Relaxed structures: amorphous Co74Hf18B8

A learned potential made each cell by melting and quenching, and DFT then relaxed it at 0 K.

A cell of the glass, with its volume free (8 B, 74 Co and 18 Hf atoms), relaxed in r2SCAN:
100
Lattice="10.6985 0 0 0 10.6985 0 0 0 10.6985" pbc="T T T"
Co 5.049 7.497 0.006
Co 2.751 8.622 0.067
Co 1.858 4.624 0.204
Co 6.064 1.068 0.252
Co 1.645 1.984 0.802
Co 8.905 9.145 0.878
B 10.465 7.605 0.994
Co 3.455 0.175 1.051
Co 4.103 2.586 1.146
Co 6.531 3.212 1.132
Hf 8.611 1.248 1.234
Co 10.494 3.286 1.157
Co 3.296 6.283 1.212
Co 8.539 6.864 1.173
Co 6.487 9.33 1.335
Co 8.546 4.451 1.483
Hf 0.597 10.01 1.539
Co 0.046 5.659 1.709
Co 4.202 8.787 1.839
Co 1.654 7.666 1.99
Co 5.999 6.99 2.122
Hf 2.117 3.734 2.731
Hf 5.593 0.786 2.774
Co 2.397 1.066 2.786
Co 0.043 1.658 2.939
Hf 5.251 4.393 3.002
Co 10.163 7.848 2.959
Co 7.654 3.334 3.27
Hf 8.167 9.488 3.293
Co 10.057 3.831 3.497
Co 2.738 9.605 3.509
Hf 8.282 5.999 3.573
Co 1.246 5.84 3.688
Hf 3.572 7.093 3.815
Co 5.547 8.96 3.819
Co 3.912 2.295 3.903
Co 8.54 1.368 4.021
Co 0.088 10.23 4.096
Co 5.973 6.643 4.503
Co 1.157 8.001 4.63
Co 6.417 2.21 4.789
Co 1.663 1.21 4.912
Co 3.484 4.626 4.885
Co 10.306 5.928 5.21
Co 9.503 8.103 5.214
B 1.811 9.858 5.27
B 4.798 3.219 5.397
Co 7.205 8.306 5.417
Co 10.264 1.765 5.524
Co 8.687 3.819 5.498
Co 6.291 4.583 5.501
Co 6.735 10.636 5.487
Hf 4.193 10.689 5.584
Co 9.036 10.4 5.714
Hf 0.961 3.933 5.884
Co 2.124 6.219 6.047
Co 3.153 2.319 6.169
Co 8.235 6.252 6.213
Co 4.398 6.432 6.347
Co 2.718 8.474 6.471
Co 0.275 9.383 6.517
Co 8.054 1.64 6.588
B 6.362 6.498 6.643
Co 5.39 8.529 6.788
Co 5.746 2.186 6.995
Co 1.983 0.172 7.06
B 9.531 4.945 7.127
Hf 3.991 4.205 7.513
Hf 0.163 7.017 7.494
Co 10.202 0.677 7.722
Hf 8.128 9.071 7.704
Co 9.741 3.052 7.808
Co 1.392 2.329 7.861
Hf 7.226 4.209 7.92
Co 5.977 0.059 8.016
Co 3.859 1.332 8.165
Co 3.814 9.623 8.227
B 10.43 9.384 8.413
Co 1.52 4.701 8.517
Co 8.352 6.528 8.466
Co 5.836 6.591 8.552
Hf 3.25 6.943 8.668
Co 1.548 8.798 8.695
B 5.795 8.692 8.822
Co 8.019 1.365 8.852
Co 5.479 2.622 9.377
Hf 1.872 0.362 9.616
Co 2.881 2.987 9.646
Hf 9.907 5.032 9.793
Co 9.857 8.005 9.756
Co 10.434 2.065 9.851
Co 9.711 10.509 9.864
Co 7.29 10.105 9.954
Co 8.109 3.162 10.148
B 4.113 1.319 10.227
Co 7.272 7.818 10.162
Co 4.837 9.854 10.231
Co 1.164 6.866 10.363
Hf 4.834 4.798 10.467
Co 7.259 5.481 10.504

A cell of the glass, with its volume free (8 B, 74 Co and 18 Hf atoms), relaxed in r2SCAN:
100
Lattice="10.6785 0 0 0 10.6785 0 0 0 10.6785" pbc="T T T"
Co 1.906 7.503 0.047
Hf 5.15 2.001 0.137
B 8.024 8.739 0.13
Hf 0.194 3.058 0.184
Co 7.957 2.308 0.257
Co 2.574 0.882 0.425
Co 6.917 10.552 0.412
Co 4.37 4.766 0.529
Co 1.956 5.227 0.525
Co 0.394 0.279 0.691
Co 6.234 8.251 0.83
Hf 10.315 8.549 0.782
Co 8.726 4.751 1.043
Co 10.542 6.064 1.262
Co 3.94 7.154 1.3
Co 2.777 3.099 1.374
Co 4.814 10.117 1.413
Co 9.105 0.874 1.775
Co 8.332 7.188 1.954
Hf 2.328 9.42 2.117
Co 8.175 9.444 2.22
Co 7.204 3.423 2.305
Co 1.053 1.752 2.36
Co 9.587 3.069 2.363
Co 3.622 1.218 2.512
Co 1.011 4.355 2.475
Hf 6.192 5.778 2.523
Co 4.873 3.336 2.553
Co 3.331 5.243 2.57
Co 1.622 6.884 2.609
Hf 6.535 1.009 2.871
Co 10.505 10.262 3.152
Co 10.387 8.019 3.314
Hf 5.839 8.7 3.443
B 10.043 1.53 3.653
Co 2.655 3.259 3.727
Hf 9.52 5.384 3.65
Co 3.89 7.143 3.88
Co 3.873 10.19 4.102
Co 8.517 2.934 4.328
Co 8.158 7.672 4.269
Co 0.37 3.151 4.45
Co 4.522 4.793 4.546
Co 8.143 10.17 4.503
Hf 1.659 0.846 4.646
Co 4.278 1.96 4.624
Co 6.221 3.12 4.601
Co 1.722 5.49 4.565
Co 7.331 5.073 5.127
Hf 2.055 8.426 5.156
Co 5.803 0.087 5.311
B 7.456 1.4 5.282
Co 10.435 7.115 5.391
Co 10.322 9.752 5.502
Co 6.15 6.964 5.64
Co 9.562 1.349 5.651
B 6.799 9.077 5.808
B 8.576 6.444 5.866
Co 3.686 6.352 6.129
Co 4.648 8.74 6.164
Hf 2.717 3.706 6.349
Co 3.447 0.934 6.525
Hf 10.088 4.434 6.522
Co 5.871 1.942 6.638
Co 7.777 3.166 6.577
Co 8.534 8.419 6.559
Co 5.418 4.469 6.73
Co 0.779 1.896 6.795
Co 7.722 0.124 6.859
Co 1.339 6.095 6.92
B 9.611 6.79 7.25
Co 1.519 10.314 7.308
Co 0.363 8.252 7.424
B 3.456 9.772 7.464
Co 2.666 7.998 7.703
Co 9.865 10.228 7.82
Co 5.242 10.638 7.79
Hf 7.466 5.766 7.939
Co 5.034 6.998 7.935
B 2.316 2.011 8.041
Co 4.448 2.437 8.219
Hf 9.31 1.977 8.345
Co 0.953 3.731 8.491
Hf 6.879 8.848 8.57
Co 6.827 3.066 8.718
Co 3.215 0.49 8.949
Hf 2.983 5.752 8.946
Co 6.919 0.878 9.004
Co 5.083 4.501 8.996
Co 9.232 8.224 8.989
Co 0.899 1.099 9.193
Hf 10.621 6.077 9.31
Co 8.889 4.201 9.4
Co 1.207 9.39 9.544
Co 2.852 3.084 9.74
Hf 4.011 8.9 9.837
Co 5.614 6.554 10.119
Co 9.14 10.565 10.094
Co 8.064 6.651 10.447
Co 6.727 4.462 10.665

A cell of the glass, with its volume free (8 B, 74 Co and 18 Hf atoms), relaxed in r2SCAN:
100
Lattice="10.7056 0 0 0 10.7056 0 0 0 10.7056" pbc="T T T"
Co 1.358 8.992 0.025
Co 9.574 8.393 0.101
Co 3.237 7.207 0.265
B 8.361 10.138 0.371
Co 6.269 0.094 0.499
Co 2.087 5.141 0.452
Co 5.099 8.747 0.667
Hf 2.091 1.252 0.863
Co 4.4 5.078 1.015
Co 4.599 1.87 1.202
Hf 9.414 5.646 1.151
Co 10.102 1.927 1.38
B 6.766 1.943 1.517
Co 0.995 7.198 1.463
B 4.439 10.602 1.629
Co 0.769 3.772 1.676
Co 6.878 5.582 1.712
Co 8.208 3.37 1.878
Hf 7.609 8.271 1.969
Hf 10.507 10.073 2.036
Co 8.192 0.587 2.134
Co 5.058 6.987 2.226
Co 3.108 3.407 2.256
Hf 2.775 8.862 2.345
Co 5.806 3.508 2.421
Co 2.766 5.988 2.653
Co 10.006 7.725 2.761
Co 5.829 0.917 2.946
B 4.436 4.855 3.06
Co 5.257 9.348 3.085
Co 3.348 0.662 3.168
Co 0.259 5.644 3.229
Co 1.125 1.86 3.261
Co 9.906 3.525 3.462
Co 8.607 6.124 3.696
Co 7.367 10.224 4.069
Hf 7.671 2.292 4.244
Co 0.719 8.794 4.217
Co 4.409 7.196 4.344
Hf 6.466 5.198 4.401
Co 6.591 7.926 4.411
Hf 4.569 2.704 4.465
Co 8.876 8.425 4.584
Hf 1.627 4.253 4.681
Co 2.069 6.953 4.704
Co 1.587 0.069 4.76
Co 3.318 9.1 4.938
Hf 9.701 0.078 4.99
Co 3.951 5.12 5.037
B 3.594 0.586 5.125
Co 10.477 6.865 5.248
Co 10.693 2.323 5.327
Co 5.388 10.465 5.256
Co 2.386 2.03 5.876
Hf 9.264 4.666 5.991
Co 7.943 6.87 6.071
Co 6.564 3.245 6.437
Co 5.227 8.24 6.405
Co 7.508 9.265 6.396
Co 7.165 0.821 6.498
Co 1.444 8.548 6.558
Co 3.314 6.704 6.749
Co 4.813 1.575 6.849
Co 3.154 10.512 6.823
Co 1.089 5.876 6.909
Co 0.733 0.546 6.989
Co 3.305 4.016 6.966
Co 0.787 3.388 7.194
Hf 5.748 5.674 7.442
B 3.392 8.63 7.405
Co 9.502 10.115 7.389
Hf 9.289 2.103 7.823
B 8.232 5.888 7.872
Hf 9.906 7.622 7.905
Co 7.115 7.742 8.103
Co 7.659 4.061 8.328
Hf 5.394 10.104 8.275
Co 4.986 3.352 8.423
Hf 2.493 1.72 8.489
Co 9.996 4.923 8.55
Co 6.761 1.765 8.636
Co 2.191 7.338 8.719
Co 2.1 9.723 8.717
Co 1.807 4.706 8.817
Co 4.569 7.751 8.908
Co 7.967 10.417 8.988
Co 3.936 5.457 9.323
Co 4.724 1.472 9.723
Hf 10.507 0.086 9.782
Co 7.958 6.163 9.845
Co 0.614 2.733 9.874
Co 0.481 6.658 9.999
Co 7.159 8.607 10.168
Co 3.405 3.361 10.337
Co 9.164 3.557 10.294
B 0.311 4.65 10.284
Co 3.614 10.205 10.419
Hf 6.423 3.838 10.531
Co 5.805 6.642 10.539
Co 8.177 1.54 10.63

A cell of the glass, with its volume free (8 B, 74 Co and 18 Hf atoms), relaxed in r2SCAN:
100
Lattice="10.6857 0 0 0 10.6857 0 0 0 10.6857" pbc="T T T"
B 5.653 7.824 0.121
Co 7.692 7.686 0.298
Co 8.512 10.003 0.41
B 0.412 2.657 0.544
B 2.509 8.204 0.456
Co 10.347 0.749 0.642
Co 5.008 1.855 0.97
Co 10.393 5.763 0.99
Hf 10.582 8.348 1.102
Hf 2.417 1.34 1.198
Co 5.971 5.992 1.17
Co 6.322 9.897 1.181
Co 9.297 3.156 1.26
Hf 3.679 4.543 1.556
Co 2.03 6.674 1.709
Co 1.129 4.171 1.756
Co 4.351 8.14 1.761
B 6.445 7.934 1.884
Co 2.279 9.416 2.02
Hf 6.755 3.583 2.345
Co 0.512 1.985 2.536
Hf 8.427 6.37 2.493
Co 4.31 10.587 2.455
Hf 8.729 0.949 2.621
Co 8.184 9.006 2.628
Co 6.233 0.984 2.924
Co 0.294 10.224 2.963
Co 4.294 2.251 3.27
Co 0.199 6.127 3.396
Co 6.081 6.511 3.474
Co 3.855 6.816 3.618
Co 5.833 9.099 3.565
Co 1.631 7.92 3.716
Co 2.383 0.625 3.831
Hf 9.912 3.779 3.756
Co 2.24 5.315 3.797
Co 2.235 3.065 3.912
Co 4.742 4.613 3.948
Co 9.993 8.137 4.072
Co 3.509 9.166 4.094
Co 7.373 4.794 4.496
Co 0.198 1.398 4.691
Co 9.235 10.18 4.809
Co 7.081 10.658 4.787
Co 6.257 2.666 4.895
Co 8.489 1.947 4.964
Co 4.76 0.744 5.167
B 4.253 3.101 5.181
Hf 7.655 7.816 5.186
Co 9.32 5.81 5.339
Co 5.069 7.775 5.493
Hf 0.976 9.782 5.643
Co 0.971 4.907 5.707
Co 2.85 7.113 5.754
Co 0.494 7.22 5.999
Co 3.204 4.592 6.072
Co 3.516 9.63 6.269
Hf 2.456 1.88 6.382
Co 10.51 3.004 6.422
Co 8.239 3.773 6.37
Hf 5.701 5.371 6.367
Co 5.956 9.65 6.514
Co 9.851 0.835 6.76
Co 8.359 9.696 6.994
Co 4.838 2.713 7.071
Hf 7.098 1.378 7.211
Co 9.333 7.454 7.282
B 1.954 8.272 7.302
Co 10.261 5.148 7.586
Co 6.9 7.839 7.649
Co 7.97 5.571 7.736
Co 1.897 6.131 7.746
Co 4.634 0.335 7.811
Co 1.518 3.818 7.982
Hf 4.322 7.827 8.104
Co 0.187 9.22 8.128
Co 2.439 10.178 8.191
Co 9.031 3.022 8.484
Co 6.617 3.768 8.488
Hf 3.925 4.575 8.784
Co 8.92 0.383 8.88
Hf 0.53 1.453 8.985
Co 3.06 1.661 9.055
B 8.004 6.99 9.114
Co 6.613 9.92 9.141
Co 8.804 8.763 9.169
Co 1.829 7.912 9.3
Co 5.3 1.958 9.355
Co 6.078 6.251 9.373
Co 10.174 6.684 9.47
Co 10.621 4.075 9.869
B 10.272 9.987 9.937
Co 1.681 5.724 10.191
Co 2.199 3.344 10.335
Hf 8.149 4.947 10.394
Co 1.531 9.975 10.378
Hf 4.188 10.005 10.389
Hf 7.576 1.763 10.507
Co 3.871 6.843 10.476
Co 5.64 3.985 10.648
